Relaxed crystal structures

Ag2In2Te3S (C2), relaxed in r2SCAN+rVV10:
{"group": "C2", "cell": {"a": 13.753, "b": 6.366, "c": 6.272, "beta": 116.12}, "sites": [["Ag", "4c", 0.1113, 0, 0.8247], ["In", "4c", 0.1216, 0.4691, 0.3816], ["Te", "2a", 0, 0.735, 0], ["Te", "4c", 0.248, 0.2225, 0.2353], ["S", "2b", 0, 0.2532, 0.5]]}

Cu2In2SeS3 (C2), relaxed in r2SCAN+rVV10:
{"group": "C2", "cell": {"a": 12.516, "b": 5.567, "c": 5.56, "beta": 116.3}, "sites": [["Cu", "4c", 0.1325, 0, 0.3986], ["In", "4c", 0.1263, 0.4806, 0.8719], ["Se", "2a", 0, 0.774, 0], ["S", "2b", 0, 0.2078, 0.5], ["S", "4c", 0.25, 0.7365, 0.7235]]}

InTe2Se (P21/m), relaxed in r2SCAN+rVV10:
{"group": "P2_1/m", "cell": {"a": 4.406, "b": 4.289, "c": 12.587, "beta": 90.52}, "sites": [["In", "2e", 0.1025, 0.25, 0.117], ["Te", "2e", 0.2194, 0.25, 0.3411], ["Te", "2e", 0.2811, 0.25, 0.6391], ["Se", "2e", 0.2726, 0.25, 0.915]]}

InTe2Se (P21/c), relaxed in r2SCAN+rVV10:
{"group": "P2_1/c", "cell": {"a": 4.626, "b": 4.365, "c": 24.902, "beta": 90.65}, "sites": [["In", "4e", 0.0466, 0.8994, 0.3097], ["Se", "4e", 0.2727, 0.8957, 0.2099], ["Te", "4e", 0.4142, 0.832, 0.397], ["Te", "4e", 0.0996, 0.2249, 0.4621]]}

In4SnSe8 (P-4), relaxed in r2SCAN+rVV10:
{"group": "P-4", "cell": {"a": 5.843, "c": 11.167}, "sites": [["In", "1a", 0, 0, 0], ["In", "1c", 0.5, 0.5, 0], ["In", "2g", 0, 0.5, 0.2742], ["Sn", "1b", 0, 0, 0.5], ["Se", "4h", 0.272, 0.2294, 0.1417], ["Se", "4h", 0.2814, 0.7654, 0.3773]]}
